Relaxed structures: Pbcn AlTaO4(010) on C2/c BiVO4(11-1)

3 cells of AlTaO4(010) on 2 of BiVO4(11-1), with [10-1] along [1-10]; the film is strained by +4.8% and −2.9% in the plane and −0.4% along its normal. The learned potential PET-MAD placed the film on the substrate, for up to three pairs of terminations. DFT then relaxed up to 6 Å on each side of the interface, with the rest of the substrate held and the rest of the film rigid, and the same atoms of each slab alone.

The interface (24 Al, 16 Bi, 160 O, 24 Ta and 16 V atoms), relaxed in r2SCAN+rVV10:
240
Lattice="2.558 6.3216 0 -7.6774 6.3216 0 0 0 53.76" pbc="T T F"
O -4.268 4.453 6.654
O 0.85 4.453 6.654
Bi -2.593 6.333 6.875
Bi 2.524 6.333 6.875
O -0.629 2.168 7.057
O -3.189 8.49 7.057
O -5.845 7.436 7.512
O -0.727 7.436 7.512
V -0.108 3.641 7.723
V -2.668 9.962 7.723
O -1.535 4.681 8.01
O -4.095 11.002 8.01
O -3.68 6.241 8.725
O 1.437 6.241 8.725
V -5.091 7.29 9.011
V 0.026 7.29 9.011
O 0.704 3.413 9.267
O -1.855 9.735 9.267
O -1.863 2.368 9.781
O -4.423 8.69 9.781
O -6.276 6.695 10.043
O -1.158 6.695 10.043
Bi -2.598 4.568 10.114
Bi -5.158 10.89 10.114
Bi -0.018 2.014 11.346
Bi -2.578 8.335 11.346
O -3.87 6.221 11.484
O 1.248 6.221 11.484
O -0.72 4.277 11.697
O -3.28 10.598 11.697
O -3.279 3.327 12.117
O -5.839 9.648 12.117
V -5.115 5.631 12.495
V 0.003 5.631 12.495
O -6.386 6.762 12.775
O -1.268 6.762 12.775
O -1.285 1.874 13.376
O -3.845 8.196 13.376
V -2.556 3.005 13.656
V -5.116 9.327 13.656
O -4.392 5.309 14.034
O 0.726 5.309 14.034
O -1.833 4.359 14.454
O -4.393 10.681 14.454
O -6.387 8.772 14.68
O -1.269 8.772 14.68
Bi 0.003 0.347 14.831
Bi -2.557 6.668 14.831
Bi 0.002 4.034 15.995
Bi -2.558 10.355 15.995
O -1.286 1.93 16.145
O -3.845 8.252 16.145
O -5.84 6.343 16.372
O -0.722 6.343 16.372
O -3.281 5.393 16.791
O 1.837 5.393 16.791
V -5.116 7.697 17.17
V 0.001 7.697 17.17
O -6.387 8.828 17.449
O -1.27 8.828 17.449
O -1.287 3.94 18.051
O -3.846 10.261 18.051
V -2.558 5.071 18.33
V -5.117 11.393 18.33
O -4.393 7.375 18.708
O 0.724 7.375 18.708
O -1.873 6.413 19.139
O -6.983 6.463 19.122
O 1.301 4.505 19.326
O -3.775 4.444 19.352
Bi 0.041 2.362 19.516
Bi -2.487 8.771 19.537
Bi -5.031 6.16 20.574
Bi 0.001 6.155 20.714
O -3.765 10.277 20.835
O -5.821 8.381 20.886
O -0.692 8.399 21.065
O -1.207 3.763 21.514
O -3.294 7.353 21.526
O -0.851 0.956 21.569
V -5.102 9.738 21.775
O 1.393 4.632 21.99
O -3.687 4.582 22.104
V -2.655 3.265 22.227
O -6.119 6.123 22.57
O -1.223 6.119 22.916
V 0.161 0.716 22.985
V -2.59 7.165 23.098
O -4.471 9.518 23.321
O 0.652 2.235 23.407
O -1.879 8.654 23.466
Bi -0.062 4.291 23.907
Bi -5.22 4.467 23.928
O -2.095 3.356 24.035
O -3.838 6.668 24.23
O 2.118 6.199 24.342
O -0.424 2.928 25.88
O -3.945 3.849 25.878
O 0.322 5.716 25.905
O -2.128 7.051 25.919
O -5.529 8.068 25.874
O -3.87 11.189 25.868
Al -2.227 3.265 25.999
Al -3.901 7.33 26.01
Al 2.137 5.575 26.082
Ta 0.878 2.266 27.085
Ta -0.892 6.474 27.119
Ta -2.673 10.519 27.225
O -0.024 0.457 27.341
O -1.827 4.542 27.339
O -0.012 8.297 27.263
O -3.459 8.755 27.317
O -4.299 6.21 27.39
O -5.918 10.507 27.361
O -0.268 2.839 28.774
O -4.056 3.732 28.791
O 0.217 5.872 28.79
O -2 7.016 28.78
O -5.745 8.022 28.768
O -3.698 11.247 28.805
Ta -2.12 3.322 28.983
Ta 2.067 5.362 29.032
Ta -3.901 7.423 29.008
Al 0.809 2.216 30.146
O -0.14 0.562 30.194
Al -5.16 4.298 30.176
O -1.853 4.777 30.195
O -4.188 5.974 30.218
Al -0.883 6.478 30.153
O 0.098 8.119 30.182
O -3.571 8.968 30.189
O -5.891 10.218 30.221
Al -1.305 1.17 31.549
O -0.324 2.815 31.525
O -3.979 3.707 31.502
Al -3.011 5.384 31.549
O 0.285 5.815 31.502
O -2.03 7.029 31.525
O -5.686 7.922 31.502
Al -4.718 9.598 31.549
O -3.737 11.244 31.525
Ta -0.019 4.351 32.71
Ta -5.99 6.458 32.71
Ta -1.725 8.566 32.71
O -0.209 0.558 32.939
O -1.915 4.772 32.939
O -4.115 5.935 32.949
O 0.149 8.043 32.949
O -3.622 8.987 32.939
O -5.822 10.15 32.949
O -3.945 3.479 34.336
O 0.32 5.587 34.336
O -5.651 7.694 34.336
O -0.382 2.975 34.359
O -2.088 7.19 34.359
O -3.795 11.404 34.359
Ta -1.279 1.197 34.562
Ta -2.985 5.411 34.562
Ta -4.692 9.626 34.562
Al -0.033 4.31 35.707
Al -6.004 6.417 35.707
Al -1.74 8.524 35.707
O -0.151 0.358 35.836
O -1.858 4.572 35.836
O -4.188 6.131 35.834
O 0.077 8.238 35.834
O -3.564 8.787 35.836
O -5.894 10.345 35.834
O -0.348 2.955 37.079
O -3.982 3.535 37.075
O 0.283 5.642 37.075
O -2.054 7.169 37.079
O -5.688 7.749 37.075
O -3.761 11.383 37.079
Al -2.162 3.258 37.224
Al 2.102 5.365 37.224
Al -3.869 7.473 37.224
Ta 0.845 2.232 38.358
Ta -5.126 4.34 38.358
Ta -0.862 6.447 38.358
O -0.12 0.338 38.59
O -1.826 4.552 38.59
O -4.209 6.141 38.572
O 0.055 8.248 38.572
O -3.533 8.766 38.59
O -5.916 10.355 38.572
O -0.279 2.778 39.969
O -4.049 3.718 39.981
O 0.215 5.825 39.981
O -1.985 6.992 39.969
O -5.756 7.932 39.981
O -3.692 11.206 39.969
Ta -2.156 3.283 40.215
Ta 2.108 5.391 40.215
Ta -3.863 7.498 40.215
O -0.132 0.542 41.419
Al 0.823 2.223 41.367
Al -5.148 4.331 41.367
O -1.838 4.756 41.419
O -4.191 5.989 41.421
Al -0.884 6.438 41.367
O 0.074 8.097 41.421
O -3.545 8.971 41.419
O -5.897 10.204 41.421
O -0.352 2.823 42.703
O -3.973 3.718 42.704
O 0.291 5.825 42.704
O -2.058 7.038 42.703
O -5.68 7.933 42.704
O -3.765 11.252 42.703
Al -1.313 1.168 42.806
Al -3.019 5.383 42.806
Al -4.726 9.597 42.806
Ta -0.033 4.328 43.841
Ta -6.004 6.435 43.841
Ta -1.74 8.542 43.841
O -0.179 0.616 44.177
O -1.886 4.83 44.177
O -4.152 5.924 44.181
O 0.113 8.031 44.181
O -3.592 9.045 44.177
O -5.858 10.138 44.181
O -3.845 3.527 45.549
O 0.42 5.634 45.549
O -5.551 7.742 45.549
O -0.489 3.008 45.553
O -2.196 7.222 45.553
O -3.902 11.437 45.553
Ta -1.314 1.164 45.906
Ta -3.021 5.379 45.906
Ta -4.727 9.593 45.906
Al -0.036 4.323 46.679
Al -6.007 6.43 46.679
Al -1.742 8.537 46.679
O 0.036 0.649 47.108
O -1.671 4.863 47.108
O -4.372 5.888 47.108
O -0.108 7.995 47.108
O -3.377 9.077 47.108
O -6.079 10.102 47.108

The strained slab of Pbcn AlTaO4(010) alone (24 Al, 96 O and 24 Ta atoms), relaxed in r2SCAN+rVV10:
144
Lattice="2.558 6.3216 0 -7.6774 6.3216 0 0 0 34.56" pbc="T T F"
O -0.528 2.725 6.642
O -3.793 3.804 6.641
O 0.471 5.91 6.641
O -2.235 6.939 6.642
O -5.5 8.018 6.641
O -3.941 11.153 6.642
Al -2.161 3.264 7.071
Al 2.103 5.371 7.071
Al -3.868 7.478 7.071
Ta 0.825 2.21 7.839
Ta -5.146 4.318 7.839
Ta -0.882 6.425 7.839
O -0.002 0.36 8.206
O -1.708 4.574 8.206
O -4.321 6.169 8.206
O -0.057 8.275 8.206
O -3.414 8.789 8.205
O -6.028 10.383 8.206
O -0.306 2.759 9.566
O -4.018 3.772 9.567
O 0.246 5.879 9.567
O -2.013 6.973 9.566
O -5.724 7.988 9.567
O -3.719 11.187 9.566
Ta -2.162 3.266 9.899
Ta 2.103 5.373 9.899
Ta -3.869 7.48 9.899
Al 0.821 2.216 10.938
Al -5.15 4.323 10.938
Al -0.886 6.43 10.938
O -0.129 0.551 11.042
O -1.836 4.765 11.043
O -4.188 5.977 11.046
O 0.077 8.083 11.046
O -3.543 8.98 11.042
O -5.894 10.19 11.046
O -0.322 2.808 12.344
O -3.977 3.701 12.321
O 0.287 5.808 12.321
O -2.028 7.022 12.344
O -5.684 7.915 12.321
O -3.735 11.237 12.344
Al -1.303 1.163 12.368
Al -3.009 5.377 12.368
Al -4.716 9.592 12.368
Ta -0.017 4.345 13.529
Ta -5.988 6.452 13.529
Ta -1.723 8.559 13.529
O -0.207 0.551 13.758
O -1.913 4.765 13.758
O -4.113 5.929 13.768
O 0.151 8.036 13.768
O -3.62 8.98 13.758
O -5.82 10.143 13.768
O -0.38 2.969 15.178
O -3.943 3.473 15.155
O 0.322 5.58 15.155
O -2.086 7.183 15.178
O -5.649 7.687 15.155
O -3.793 11.398 15.178
Ta -1.277 1.19 15.381
Ta -2.983 5.405 15.381
Ta -4.69 9.619 15.381
Al -0.031 4.303 16.526
Al -6.002 6.41 16.526
Al -1.738 8.517 16.526
O -0.149 0.351 16.655
O -1.856 4.566 16.655
O -4.186 6.124 16.653
O 0.079 8.231 16.653
O -3.562 8.78 16.655
O -5.892 10.338 16.653
O -0.346 2.948 17.898
O -3.98 3.528 17.894
O 0.285 5.636 17.894
O -2.053 7.162 17.898
O -5.686 7.743 17.894
O -3.759 11.377 17.898
Al -2.16 3.251 18.043
Al 2.104 5.359 18.043
Al -3.867 7.466 18.043
Ta 0.847 2.226 19.176
Ta -5.124 4.333 19.176
Ta -0.86 6.44 19.176
O -0.118 0.331 19.409
O -1.824 4.545 19.409
O -4.207 6.134 19.39
O 0.057 8.241 19.39
O -3.531 8.76 19.409
O -5.914 10.348 19.39
O -0.277 2.771 20.788
O -4.047 3.711 20.799
O 0.217 5.819 20.799
O -1.983 6.985 20.788
O -5.754 7.926 20.799
O -3.69 11.2 20.788
Ta -2.155 3.277 21.034
Ta 2.11 5.384 21.034
Ta -3.861 7.491 21.034
O -0.13 0.535 22.238
Al 0.825 2.217 22.186
Al -5.146 4.324 22.186
O -1.837 4.75 22.238
O -4.189 5.983 22.24
Al -0.882 6.431 22.186
O 0.076 8.09 22.24
O -3.543 8.964 22.238
O -5.895 10.197 22.24
O -0.35 2.816 23.522
O -3.971 3.712 23.523
O 0.293 5.819 23.523
O -2.056 7.031 23.522
O -5.678 7.926 23.523
O -3.763 11.245 23.522
Al -1.311 1.162 23.625
Al -3.018 5.376 23.625
Al -4.724 9.59 23.625
Ta -0.031 4.321 24.66
Ta -6.002 6.428 24.66
Ta -1.738 8.536 24.66
O -0.177 0.609 24.996
O -1.884 4.823 24.996
O -4.15 5.917 25
O 0.115 8.024 25
O -3.59 9.038 24.996
O -5.856 10.131 25
O -0.488 3.001 26.371
O -3.843 3.52 26.368
O 0.422 5.628 26.368
O -2.194 7.216 26.371
O -5.55 7.735 26.368
O -3.9 11.43 26.371
Ta -1.312 1.158 26.725
Ta -3.019 5.372 26.725
Ta -4.725 9.586 26.725
Al -0.034 4.316 27.498
Al -6.005 6.423 27.498
Al -1.74 8.53 27.498
O 0.037 0.642 27.927
O -1.669 4.856 27.927
O -4.37 5.881 27.927
O -0.106 7.988 27.927
O -3.375 9.071 27.927
O -6.077 10.095 27.927
